Relaxed point defects in Cd2Ge2As3P (C2)

Each is one defect in a periodic cell, named by the atoms that it adds and removes. Nearby atoms may have rearranged, and its site needn't be the most stable one. Unless it was free, the lattice is the bulk crystal's, which may come from another functional.

Lu in place of one Cd atom (As18Cd11Ge12LuP6, charge -1), loosely relaxed in r2SCAN+rVV10:
48
Lattice="-3.5676 8.8811 -5.2092 3.5676 8.8811 5.2092 5.4028 0 -10.4432" pbc="T T T"
As 2.277 10.389 -11.881
As 3.064 4.46 -11.826
Lu -0.08 9.067 -11.612
As 5.387 7.718 -10.404
Cd 3.352 6.179 -9.834
Cd 3.443 11.655 -9.847
As 1.286 7.756 -9.315
Ge 6.05 14.705 -8.522
Ge 5.844 3.158 -8.425
Ge 5.935 8.987 -8.406
P 4.035 4.554 -7.944
P 4.143 15.835 -7.86
P 4.048 10.217 -7.8
Ge 2.125 8.976 -7.303
Ge 2.303 3.223 -7.204
Ge 2.244 14.649 -7.239
As 0.361 4.605 -6.722
As 6.66 7.465 -6.614
As 0.33 10.446 -6.598
Cd 4.618 5.981 -5.921
Cd -1.565 8.783 -5.858
Cd 4.719 11.727 -5.828
As 2.707 7.651 -5.312
As 2.742 13.425 -5.178
As 2.081 2.093 -5.011
Cd 0.824 5.973 -4.456
Cd 7.508 8.77 -4.535
Cd 0.876 11.713 -4.328
As 5.076 4.402 -3.858
As 5.535 10.355 -3.653
As -1.128 13.34 -3.728
As -1.186 7.477 -3.618
Ge 3.411 9.058 -3.372
Ge 3.272 14.94 -3.335
Ge 3.179 3.113 -3.123
P 1.447 9.977 -2.586
P 1.365 16.06 -2.553
P 1.395 4.462 -2.46
Ge -0.431 3.08 -1.938
Ge -0.504 14.807 -1.92
Ge -0.735 9.238 -1.838
As 4.136 7.477 -1.553
Cd 2 11.78 -0.891
Cd 1.974 6.107 -0.582
As 0.208 1.795 0.004
As 0.026 13.369 -0.038
Cd 4.178 8.708 0.813
As 2.371 10.485 1.44

Lu in place of one Cd atom (As18Cd11Ge12LuP6, charge -3), loosely relaxed in r2SCAN+rVV10:
48
Lattice="-3.5676 8.8811 -5.2092 3.5676 8.8811 5.2092 5.4028 0 -10.4432" pbc="T T T"
As 3.023 4.448 -11.839
As 2.186 10.436 -11.83
Cd 3.301 6.372 -10.02
Cd 3.409 11.621 -9.804
As 1.185 7.84 -9.356
Ge 5.963 14.696 -8.523
Ge 5.86 3.221 -8.434
Ge 5.897 8.972 -8.393
P 4.118 4.73 -8.198
P 3.994 10.167 -7.769
P 4.107 15.912 -7.806
Ge 2.065 8.935 -7.295
Ge 2.223 14.656 -7.257
Ge 2.719 3.155 -7.21
As 0.606 4.467 -6.76
As 6.671 7.392 -6.626
Lu 3.247 0.437 -6.474
As 0.313 10.432 -6.546
Cd 4.586 5.905 -5.98
Cd -1.593 8.766 -5.804
Cd 4.677 11.719 -5.846
As 2.638 7.556 -5.332
As 2.74 13.425 -5.198
As 1.744 2.048 -4.85
Cd 0.763 5.856 -4.485
Cd 7.4 8.761 -4.544
Cd 0.957 11.695 -4.297
As 5.001 4.355 -3.845
As -1.07 13.318 -3.756
As 5.438 10.321 -3.722
As -1.208 7.408 -3.595
Ge 3.447 8.973 -3.422
Ge 3.374 14.857 -3.31
Ge 3.079 3.013 -3.115
P 1.558 9.963 -2.578
P 1.394 4.471 -2.4
P 1.443 15.906 -2.417
Ge -0.427 3.077 -1.901
Ge -0.743 9.325 -1.947
Ge -0.481 14.71 -1.884
As 4.186 7.516 -1.504
Cd 2.194 11.727 -0.85
Cd 2.003 6.165 -0.556
As 0.169 1.773 0.046
As 0.018 7.823 -0.035
As 0.059 13.253 -0.011
Cd 4.301 8.594 1.031
As 2.406 10.408 1.52

Lu in place of one Cd atom (As18Cd11Ge12LuP6, charge -2, atomic moments summing to 0.6 μB), loosely relaxed in r2SCAN+rVV10:
48
Lattice="-3.5676 8.8811 -5.2092 3.5676 8.8811 5.2092 5.4028 0 -10.4432" pbc="T T T"
As 2.332 10.43 -11.908
As 3.024 4.44 -11.846
Cd 3.304 6.297 -9.978
Cd 3.425 11.648 -9.812
As 1.223 7.81 -9.339
Ge 5.892 3.239 -8.482
Ge 5.966 14.718 -8.508
Ge 5.911 8.988 -8.397
P 4.133 4.71 -8.138
P 4.01 10.184 -7.782
P 4.098 15.918 -7.819
Ge 2.08 8.95 -7.3
Ge 2.222 14.66 -7.254
Ge 2.741 3.1 -7.209
As 0.62 4.424 -6.759
As 6.665 7.418 -6.632
As 0.306 10.429 -6.564
Lu 3.342 0.399 -6.437
Cd 4.594 5.935 -5.948
Cd -1.635 8.819 -5.817
Cd 4.702 11.691 -5.82
As 2.613 7.561 -5.333
As 2.776 13.438 -5.2
As 1.804 2.054 -4.878
Cd 0.785 5.81 -4.502
Cd 7.294 8.786 -4.524
Cd 0.942 11.75 -4.37
As 5.01 4.363 -3.845
As -1.058 13.355 -3.761
As -1.182 7.395 -3.657
As 5.321 10.306 -3.646
Ge 3.302 8.944 -3.385
Ge 3.376 14.854 -3.288
Ge 3.098 3.027 -3.116
P 1.426 10.052 -2.57
P 1.402 4.464 -2.399
P 1.45 15.936 -2.422
Ge -0.431 3.08 -1.924
Ge -0.716 9.151 -1.913
Ge -0.478 14.751 -1.888
As 4.165 7.517 -1.502
Cd 2.149 11.776 -0.819
Cd 2.035 6.149 -0.57
As 0.096 1.773 0.04
As 0.021 7.753 0.004
As 0.05 13.306 -0.005
Cd 4.309 8.605 1.004
As 2.423 10.413 1.491

Lu in place of one Cd atom (As18Cd11Ge12LuP6, charge +1), relaxed in HSE06:
48
Lattice="-3.5676 8.8811 -5.2092 3.5676 8.8811 5.2092 5.4028 0 -10.4432" pbc="T T T"
As 3.063 10.474 -11.956
As 3.009 4.497 -11.883
Lu 0.962 8.922 -11.188
As 5.383 7.663 -10.425
Cd 3.474 5.964 -9.751
Cd 3.502 11.834 -9.715
As 1.463 7.481 -8.921
Ge 5.912 3.12 -8.504
Ge 5.935 8.979 -8.451
Ge 5.961 14.829 -8.507
P 4.048 16.013 -7.873
P 4.028 4.335 -7.849
P 4.051 10.208 -7.826
Ge 2.15 3.099 -7.232
Ge 2.177 9.001 -7.154
Ge 2.139 14.843 -7.197
As 0.283 4.509 -6.663
As 6.584 7.48 -6.651
As 0.303 10.444 -6.642
Cd 4.579 5.945 -5.942
Cd -1.685 8.888 -5.925
Cd 4.582 11.84 -5.93
As 2.64 1.844 -5.2
As 2.697 7.648 -5.212
As 2.683 13.545 -5.217
Cd 0.819 5.921 -4.51
Cd 7.119 8.886 -4.498
Cd 0.788 11.85 -4.472
As 5.06 4.496 -3.796
As -1.184 7.455 -3.779
As 5.104 10.42 -3.775
Ge 3.232 8.971 -3.252
Ge 3.197 3.089 -3.191
Ge 3.173 14.867 -3.245
P 1.322 4.318 -2.583
P 1.357 10.196 -2.612
P 1.334 16.136 -2.605
Ge -0.528 3.048 -1.961
Ge -0.502 8.944 -1.985
Ge -0.537 14.903 -1.964
As 3.893 7.475 -1.46
Cd 1.869 5.969 -0.715
Cd 1.878 11.82 -0.717
As 0.01 1.739 0.01
As -0.011 13.53 -0.029
Cd 4.383 8.887 0.707
As 2.385 4.553 1.434
As 2.393 10.432 1.45

Lu in place of one Cd atom (As18Cd11Ge12LuP6, atomic moments summing to 0.5 μB), relaxed in HSE06:
48
Lattice="-3.5676 8.8811 -5.2092 3.5676 8.8811 5.2092 5.4028 0 -10.4432" pbc="T T T"
As 3.096 10.496 -11.962
As 3.001 4.493 -11.897
Lu 1.053 8.912 -11.161
As 5.379 7.651 -10.414
Cd 3.443 5.962 -9.759
Cd 3.491 11.84 -9.712
As 1.455 7.477 -8.901
Ge 5.905 3.121 -8.509
Ge 5.931 14.829 -8.512
Ge 5.935 8.966 -8.437
P 4.014 4.329 -7.859
P 4.054 10.211 -7.821
P 4.078 16.073 -7.831
Ge 2.162 3.057 -7.207
Ge 2.184 8.991 -7.15
Ge 2.169 14.868 -7.2
As 0.303 4.486 -6.653
As 6.584 7.47 -6.628
As 0.306 10.434 -6.634
Cd 4.586 5.911 -5.931
Cd -1.68 8.872 -5.917
Cd 4.562 11.864 -5.93
As 2.702 1.754 -5.219
As 2.704 7.632 -5.214
As 2.667 13.561 -5.208
Cd 0.811 5.913 -4.504
Cd 7.117 8.9 -4.466
Cd 0.786 11.839 -4.462
As 5.047 4.489 -3.764
As -1.194 7.443 -3.763
As 5.095 10.431 -3.788
Ge 3.246 8.961 -3.26
Ge 3.184 3.057 -3.212
Ge 3.164 14.861 -3.221
P 1.318 4.304 -2.579
P 1.375 10.178 -2.608
P 1.314 16.133 -2.602
Ge -0.533 3.05 -1.956
Ge -0.496 8.942 -1.979
Ge -0.544 14.89 -1.967
As 3.89 7.464 -1.468
Cd 1.87 5.961 -0.728
Cd 1.889 11.809 -0.715
As 0.014 1.735 0.005
As -0.006 13.513 -0.043
Cd 4.392 8.877 0.689
As 2.376 4.553 1.421
As 2.394 10.421 1.459

Lu in place of one Cd atom (As18Cd11Ge12LuP6, charge -1), loosely relaxed in HSE06:
48
Lattice="-3.5676 8.8811 -5.2092 3.5676 8.8811 5.2092 5.4028 0 -10.4432" pbc="T T T"
As 2.297 10.397 -11.892
As 3.065 4.463 -11.844
Lu -0.058 9.063 -11.584
As 5.395 7.723 -10.417
Cd 3.371 6.168 -9.834
Cd 3.435 11.663 -9.842
As 1.3 7.728 -9.268
Ge 6.043 14.699 -8.54
Ge 5.836 3.156 -8.427
Ge 5.941 8.983 -8.419
P 4.025 4.533 -7.931
P 4.151 15.834 -7.857
P 4.061 10.214 -7.805
Ge 2.137 8.994 -7.291
Ge 2.284 3.222 -7.188
Ge 2.25 14.663 -7.23
As 0.359 4.61 -6.718
As 6.666 7.463 -6.627
As 0.325 10.449 -6.606
Cd 4.615 5.979 -5.919
Cd -1.567 8.78 -5.851
Cd 4.72 11.731 -5.829
As 2.711 7.662 -5.304
As 2.742 13.428 -5.184
As 2.071 2.112 -5.012
Cd 0.825 5.981 -4.46
Cd 7.496 8.776 -4.535
Cd 0.877 11.716 -4.336
As 5.071 4.41 -3.841
As -1.137 13.339 -3.727
As -1.191 7.47 -3.607
As 5.521 10.363 -3.64
Ge 3.423 9.06 -3.369
Ge 3.252 14.932 -3.336
Ge 3.173 3.115 -3.131
P 1.458 9.97 -2.592
P 1.358 16.068 -2.561
P 1.385 4.449 -2.477
Ge -0.43 3.076 -1.932
Ge -0.497 14.803 -1.923
Ge -0.731 9.239 -1.845
As 4.125 7.474 -1.569
Cd 2.004 11.772 -0.89
Cd 1.968 6.091 -0.589
As 0.207 1.794 0.012
As 0.028 13.358 -0.047
Cd 4.175 8.724 0.799
As 2.371 10.491 1.446

Lu in place of one Cd atom (As18Cd11Ge12LuP6, charge -3), relaxed in HSE06:
48
Lattice="-3.5676 8.8811 -5.2092 3.5676 8.8811 5.2092 5.4028 0 -10.4432" pbc="T T T"
As 3.026 4.464 -11.856
As 2.201 10.441 -11.854
Cd 3.322 6.371 -10.02
Cd 3.392 11.634 -9.82
As 1.201 7.819 -9.328
Ge 5.954 14.71 -8.533
Ge 5.85 3.211 -8.432
Ge 5.886 8.96 -8.406
P 4.117 4.721 -8.202
P 3.988 10.16 -7.785
P 4.109 15.921 -7.805
Ge 2.074 8.925 -7.283
Ge 2.712 3.158 -7.209
Ge 2.225 14.681 -7.249
As 0.609 4.466 -6.762
As 6.663 7.387 -6.644
Lu 3.264 0.463 -6.459
As 0.32 10.418 -6.538
Cd 4.588 5.891 -5.979
Cd 4.68 11.728 -5.854
Cd -1.601 8.771 -5.8
As 2.653 7.561 -5.316
As 2.755 13.455 -5.197
As 1.756 2.044 -4.807
Cd 7.378 8.766 -4.561
Cd 0.761 5.864 -4.489
Cd 0.974 11.698 -4.313
As 4.994 4.361 -3.816
As 5.413 10.315 -3.729
As -1.071 13.297 -3.748
As -1.209 7.407 -3.592
Ge 3.461 8.954 -3.414
Ge 3.373 14.861 -3.291
Ge 3.085 3.006 -3.095
P 1.6 9.972 -2.589
P 1.387 4.454 -2.411
P 1.434 15.899 -2.426
Ge -0.707 9.334 -1.962
Ge -0.438 3.073 -1.914
Ge -0.484 14.705 -1.889
As 4.16 7.51 -1.502
Cd 2.201 11.724 -0.837
Cd 1.987 6.133 -0.548
As 0.034 7.83 -0.052
As 0.153 1.784 0.042
As 0.055 13.263 -0.012
Cd 4.28 8.61 1.04
As 2.379 10.403 1.519

Lu in place of one Cd atom (As18Cd11Ge12LuP6, charge -2, atomic moments summing to 0.6 μB), relaxed in HSE06:
48
Lattice="-3.5676 8.8811 -5.2092 3.5676 8.8811 5.2092 5.4028 0 -10.4432" pbc="T T T"
As 3.018 4.452 -11.854
As 2.362 10.432 -11.92
Cd 3.316 6.299 -9.979
Cd 3.419 11.655 -9.815
As 1.233 7.798 -9.338
Ge 5.893 3.237 -8.475
Ge 5.964 14.725 -8.516
Ge 5.905 8.99 -8.403
P 4.14 4.704 -8.141
P 3.996 10.168 -7.784
P 4.097 15.913 -7.82
Ge 2.072 8.933 -7.299
Ge 2.741 3.104 -7.21
Ge 2.216 14.674 -7.25
As 0.614 4.407 -6.766
As 6.653 7.418 -6.645
As 0.309 10.419 -6.562
Lu 3.367 0.42 -6.427
Cd 4.592 5.934 -5.946
Cd -1.639 8.815 -5.816
Cd 4.697 11.695 -5.818
As 2.618 7.574 -5.322
As 2.788 13.473 -5.193
As 1.814 2.058 -4.859
Cd 0.785 5.809 -4.516
Cd 7.281 8.789 -4.536
Cd 0.95 11.755 -4.38
As 5.008 4.368 -3.833
As -1.056 13.352 -3.758
As -1.176 7.39 -3.655
As 5.302 10.301 -3.637
Ge 3.309 8.936 -3.378
Ge 3.39 14.863 -3.27
Ge 3.105 3.023 -3.11
P 1.441 10.051 -2.577
P 1.391 4.443 -2.414
P 1.446 15.916 -2.428
Ge -0.445 3.076 -1.926
Ge -0.702 9.148 -1.923
Ge -0.487 14.752 -1.887
As 4.155 7.52 -1.497
Cd 2.147 11.767 -0.808
Cd 2.021 6.131 -0.572
As 0.093 1.784 0.044
As 0.028 7.765 -0.002
As 0.048 13.317 -0.007
Cd 4.309 8.616 1.01
As 2.413 10.408 1.493

Bi in place of one Cd atom (As18BiCd11Ge12P6, charge +3), relaxed in r2SCAN+rVV10:
48
Lattice="-3.5676 8.8811 -5.2092 3.5676 8.8811 5.2092 5.4028 0 -10.4432" pbc="T T T"
As 3.02 4.471 -11.891
As 3.123 10.528 -11.898
Bi 1.037 8.929 -11.1
As 5.394 13.586 -10.441
Cd 3.604 5.883 -9.794
Cd 3.546 11.892 -9.633
As 1.57 7.372 -8.904
Ge 5.861 3.069 -8.544
Ge 5.953 8.965 -8.465
Ge 6 14.87 -8.464
P 4.041 16.11 -7.896
P 4.035 4.306 -7.828
P 4.071 10.198 -7.848
Ge 2.153 3.066 -7.286
Ge 2.203 9.017 -7.159
Ge 2.133 14.89 -7.156
As 0.342 4.543 -6.651
As 6.575 7.46 -6.675
As 0.311 10.417 -6.661
Cd 4.563 5.954 -5.962
Cd 4.585 11.823 -5.964
Cd -1.683 8.879 -5.945
As 2.555 1.782 -5.19
As 2.69 7.64 -5.217
As 2.703 13.529 -5.243
Cd 7.068 8.918 -4.563
Cd 0.834 5.933 -4.473
Cd 0.819 11.83 -4.509
As 5.107 4.555 -3.81
As -1.169 7.479 -3.79
As 5.062 10.411 -3.809
Ge 3.151 14.84 -3.27
Ge 3.287 3.087 -3.194
Ge 3.2 8.97 -3.246
P 1.36 4.259 -2.638
P 1.341 10.229 -2.608
P 1.337 16.112 -2.592
Ge -0.516 3.029 -1.986
Ge -0.471 8.905 -1.974
Ge -0.551 14.888 -1.975
As 3.85 7.461 -1.456
Cd 1.887 5.875 -0.722
Cd 1.89 11.869 -0.731
As 0.002 1.696 -0.028
As 0.04 7.627 0.011
Cd 4.298 8.8 0.741
As 2.383 10.444 1.423
As 2.382 4.461 1.464

Bi in place of one Cd atom (As18BiCd11Ge12P6, charge -1), relaxed in r2SCAN+rVV10:
48
Lattice="-3.5676 8.8811 -5.2092 3.5676 8.8811 5.2092 5.4028 0 -10.4432" pbc="T T T"
As 4.021 11.14 -11.973
As 3.025 4.502 -11.902
Bi 1.467 9.568 -11.69
As 5.367 7.583 -10.398
As 5.295 13.505 -10.414
Cd 3.297 6.04 -9.745
Cd 3.381 11.658 -9.497
As 1.291 7.63 -9.162
Ge 5.974 8.912 -8.454
Ge 5.932 14.873 -8.496
Ge 5.76 2.95 -8.403
P 3.929 4.355 -7.908
P 4.078 16.087 -7.782
P 4.098 10.102 -7.692
Ge 2.136 3.069 -7.177
Ge 2.147 8.878 -7.23
Ge 2.21 14.855 -7.139
As 6.6 7.406 -6.659
As 0.355 10.424 -6.608
Cd 4.58 5.873 -5.985
Cd -1.679 8.878 -5.95
Cd 4.582 11.879 -5.9
As 2.681 7.547 -5.252
As 2.795 1.75 -5.216
As 2.638 13.502 -5.157
Cd 0.739 5.931 -4.499
Cd 7.131 8.803 -4.504
Cd 0.673 11.863 -4.402
As 5.087 4.514 -3.766
As 5.174 10.414 -3.793
As -1.218 7.528 -3.719
Ge 3.319 8.935 -3.338
Ge 3.243 3.059 -3.18
Ge 3.24 14.857 -3.205
P 1.455 10.118 -2.67
P 1.335 4.293 -2.629
P 1.336 16.065 -2.58
Ge -0.519 3.026 -1.986
Ge -0.557 14.81 -2.035
Ge -0.427 8.96 -1.9
As 3.934 7.477 -1.485
As 3.787 13.318 -1.394
Cd 1.893 6.003 -0.798
Cd 1.76 11.766 -0.729
As -0.017 1.692 -0.028
Cd 4.499 8.816 0.712
As 2.204 4.556 1.332
As 2.446 10.38 1.41

Bi in place of one Cd atom (As18BiCd11Ge12P6, charge -3), loosely relaxed in r2SCAN+rVV10:
48
Lattice="-3.5676 8.8811 -5.2092 3.5676 8.8811 5.2092 5.4028 0 -10.4432" pbc="T T T"
As 2.959 10.37 -12.102
Bi 0.301 9.767 -10.968
As 5.357 13.348 -10.497
As 5.37 1.752 -10.442
As 5.283 7.83 -10.437
Cd 3.376 6.101 -9.899
Cd 3.33 11.607 -9.839
As 1.333 7.583 -9.079
As 1.506 13.31 -8.957
Ge 5.986 3.175 -8.569
Ge 5.913 14.794 -8.592
Ge 5.895 9.069 -8.396
P 4.102 4.451 -8.073
P 3.914 10.166 -7.828
P 4.234 16.147 -7.692
Ge 2.559 2.811 -7.35
Ge 2.09 8.9 -7.186
Ge 2.278 14.909 -7.248
As 0.571 4.26 -6.677
As 6.59 7.403 -6.668
As 6.559 13.362 -6.743
As 0.287 10.401 -6.529
Cd 4.501 11.884 -6.064
Cd 4.59 5.809 -5.969
Cd -1.755 8.877 -5.891
As 2.717 7.569 -5.243
As 2.701 13.592 -5.222
As 1.675 2.3 -4.645
Cd 0.913 5.76 -4.517
Cd 7.161 8.743 -4.464
Cd 0.915 11.831 -4.437
As 5.163 10.404 -4.025
As -1.108 7.329 -3.861
Ge 3.343 8.993 -3.349
Ge 3.324 14.756 -3.156
Ge 3.123 3.147 -2.968
P 1.474 10.16 -2.612
P 1.414 15.998 -2.513
P 1.343 4.525 -2.304
Ge -0.482 8.983 -2.14
Ge -0.472 3.102 -1.963
Ge -0.508 14.807 -1.95
As 3.945 7.481 -1.546
Cd 1.997 11.75 -0.666
Cd 1.834 6.259 -0.546
Cd 4.623 8.612 0.717
As 2.493 4.564 1.353
As 2.567 10.319 1.506

Bi in place of one Cd atom (As18BiCd11Ge12P6, charge -2, atomic moments summing to 0.6 μB), loosely relaxed in r2SCAN+rVV10:
48
Lattice="-3.5676 8.8811 -5.2092 3.5676 8.8811 5.2092 5.4028 0 -10.4432" pbc="T T T"
As 3.037 10.449 -12.057
Bi 0.394 9.724 -11.098
As 5.37 1.727 -10.44
As 5.309 7.753 -10.418
Cd 3.377 6.047 -9.831
Cd 3.425 11.721 -9.793
As 1.337 7.565 -9.104
Ge 5.986 3.166 -8.581
Ge 5.94 14.828 -8.547
Ge 5.904 9.023 -8.41
P 4.086 4.379 -8.011
P 3.952 10.169 -7.849
P 4.194 16.139 -7.728
Ge 2.489 2.761 -7.361
Ge 2.115 8.893 -7.217
Ge 2.266 14.894 -7.241
As 0.546 4.292 -6.711
As 6.576 7.398 -6.667
As 6.562 13.364 -6.715
As 0.326 10.395 -6.538
Cd 4.486 11.901 -6.082
Cd 4.56 5.825 -5.963
Cd -1.727 8.889 -5.907
As 2.669 7.555 -5.256
As 2.676 13.582 -5.226
As 1.809 2.279 -4.708
Cd 0.859 5.748 -4.515
Cd 7.119 8.765 -4.476
Cd 0.906 11.809 -4.42
As 5.099 10.396 -4.047
As -1.119 7.375 -3.835
As 5.059 4.446 -3.749
Ge 3.301 8.975 -3.362
Ge 3.3 14.771 -3.178
Ge 3.136 3.15 -2.947
P 1.452 10.159 -2.58
P 1.404 16.014 -2.515
P 1.328 4.495 -2.321
Ge -0.488 8.963 -2.069
Ge -0.493 3.076 -1.956
Ge -0.513 14.823 -1.95
As 3.978 7.508 -1.537
Cd 1.998 11.792 -0.682
Cd 1.893 6.227 -0.57
As -0.006 13.417 -0.023
Cd 4.572 8.668 0.754
As 2.496 4.559 1.361
As 2.499 10.339 1.482

Bi in place of one Cd atom (As18BiCd11Ge12P6, atomic moments summing to 0.6 μB), loosely relaxed in r2SCAN+rVV10:
48
Lattice="-3.5676 8.8811 -5.2092 3.5676 8.8811 5.2092 5.4028 0 -10.4432" pbc="T T T"
As 3.717 11.047 -12.023
As 3.02 4.491 -11.892
Bi 1.365 9.369 -11.41
As 5.328 7.642 -10.426
As 5.318 13.449 -10.44
Cd 3.382 5.969 -9.735
Cd 3.371 11.766 -9.486
As 1.367 7.537 -9.085
Ge 5.941 3.159 -8.594
Ge 5.957 8.936 -8.459
Ge 5.933 14.821 -8.516
P 4.02 4.3 -7.885
P 4.087 16.028 -7.776
P 4.077 10.133 -7.733
Ge 2.18 3.024 -7.205
Ge 2.151 8.908 -7.214
Ge 2.182 14.849 -7.152
As 6.612 7.444 -6.648
As 0.345 10.435 -6.628
Cd 4.59 5.913 -6.004
Cd -1.657 8.883 -5.958
Cd 4.581 11.872 -5.921
As 2.674 7.565 -5.251
As 2.705 1.771 -5.159
As 2.649 13.499 -5.184
Cd 0.763 5.903 -4.497
Cd 7.139 8.796 -4.439
Cd 0.739 11.829 -4.418
As 5.028 4.549 -3.777
As -1.221 7.479 -3.768
As 5.158 10.404 -3.821
Ge 3.299 8.939 -3.33
Ge 3.202 3.095 -3.162
Ge 3.215 14.822 -3.223
P 1.301 4.302 -2.582
P 1.433 10.137 -2.643
P 1.352 16.06 -2.564
Ge -0.54 3.013 -1.957
Ge -0.479 8.962 -1.988
Ge -0.543 14.827 -1.992
As 3.944 7.506 -1.48
As 3.861 13.317 -1.421
Cd 1.854 6.091 -0.845
Cd 1.839 11.78 -0.73
As 0.002 1.677 0.004
Cd 4.443 8.807 0.747
As 2.366 4.658 1.266
As 2.426 10.391 1.429

Bi in place of one Cd atom (As36BiCd23Ge24P12, charge +1), relaxed in r2SCAN+rVV10:
96
Lattice="-0.8662 8.8811 -10.4308 12.538 -5.9207 -0.0247 -7.1352 -5.9207 -10.4184" pbc="T T T"
As 0.664 -1.411 -19.415
As -5.62 1.551 -19.438
Ge 1.289 0.129 -17.644
Ge -4.93 3.008 -17.624
As 5.873 -1.282 -17.112
As -0.566 1.578 -17.088
Bi 3.673 -2.916 -16.375
Cd -2.538 0.005 -16.373
As 1.607 -1.105 -15.564
As -4.429 1.712 -15.63
Cd -6.277 -0.034 -14.953
Cd -0.143 -3.025 -14.907
Cd 6.222 0.065 -14.857
Cd -0.069 2.972 -14.917
As -2.064 -1.4 -14.199
As 4.207 1.586 -14.213
As -2.058 4.527 -14.224
As 4.273 -4.456 -14.087
Ge 2.333 -5.881 -13.659
Ge -3.906 -2.883 -13.651
Ge -3.896 3.051 -13.66
Ge 2.344 0.152 -13.618
P 0.485 -4.602 -13.02
P -5.788 -1.636 -13.026
P 6.756 -1.629 -13.044
P 0.455 1.366 -13.001
Ge 4.875 -8.806 -12.419
Ge -1.397 -5.858 -12.392
Ge 4.878 -2.841 -12.358
Ge -1.401 0.081 -12.383
Ge 4.886 3.055 -12.399
Ge -1.385 5.999 -12.412
As 3.014 -7.355 -11.857
As -3.245 -4.376 -11.851
As 2.992 -1.401 -11.86
As -3.263 1.549 -11.86
As 9.286 1.539 -11.902
As 3.027 4.517 -11.865
Cd -5.247 -5.914 -11.168
Cd 7.258 -5.889 -11.194
Cd 7.291 0.017 -11.158
Cd 1.012 -8.889 -11.146
Cd 0.999 -2.948 -11.144
Cd 1.05 2.976 -11.13
As -0.863 4.636 -10.463
As 5.415 -10.133 -10.444
As -0.857 -7.172 -10.418
As 5.37 -4.218 -10.422
As -0.875 -1.247 -10.414
As 5.404 1.71 -10.435
Cd 9.774 2.982 -9.78
Cd 3.484 -5.92 -9.715
Cd -2.77 -2.944 -9.711
Cd 3.519 0.003 -9.7
Cd -2.764 2.958 -9.703
Cd 3.528 5.927 -9.71
As 7.793 -7.293 -9.038
As 1.522 -4.355 -8.997
As 7.765 -1.437 -9.022
As 1.531 1.547 -8.988
Ge 5.936 -8.755 -8.511
Ge -0.337 -5.816 -8.466
Ge 5.92 -2.898 -8.455
Ge 5.937 3.039 -8.466
Ge -0.298 5.94 -8.503
Ge -0.331 0.084 -8.447
P 10.281 1.189 -8.013
P 4.06 -7.537 -7.822
P -2.224 -4.586 -7.836
P 4.053 -1.637 -7.823
P -2.215 1.327 -7.82
P 4.06 4.283 -7.827
Ge 8.441 -5.835 -7.205
Ge 2.171 -2.877 -7.182
Ge 8.42 0.02 -7.215
Ge 2.193 3.021 -7.178
As 6.602 1.533 -6.677
As 0.319 4.48 -6.666
As 6.589 -4.373 -6.649
As 0.308 -1.416 -6.647
Cd 10.859 -2.969 -5.96
Cd -1.699 -2.948 -5.955
Cd 4.593 0.004 -5.95
Cd 4.578 -5.885 -5.949
As 8.974 -7.16 -5.233
As 2.687 -4.209 -5.21
As 8.976 -1.272 -5.228
As 2.715 1.702 -5.204
Cd 7.071 -2.96 -4.492
Cd 0.816 0.004 -4.502
As 11.37 -4.371 -3.803
As 5.091 -1.406 -3.792
Ge 9.511 -5.832 -3.266
Ge 3.239 -2.878 -3.247
P 7.633 -4.592 -2.616
P 1.355 -1.635 -2.619
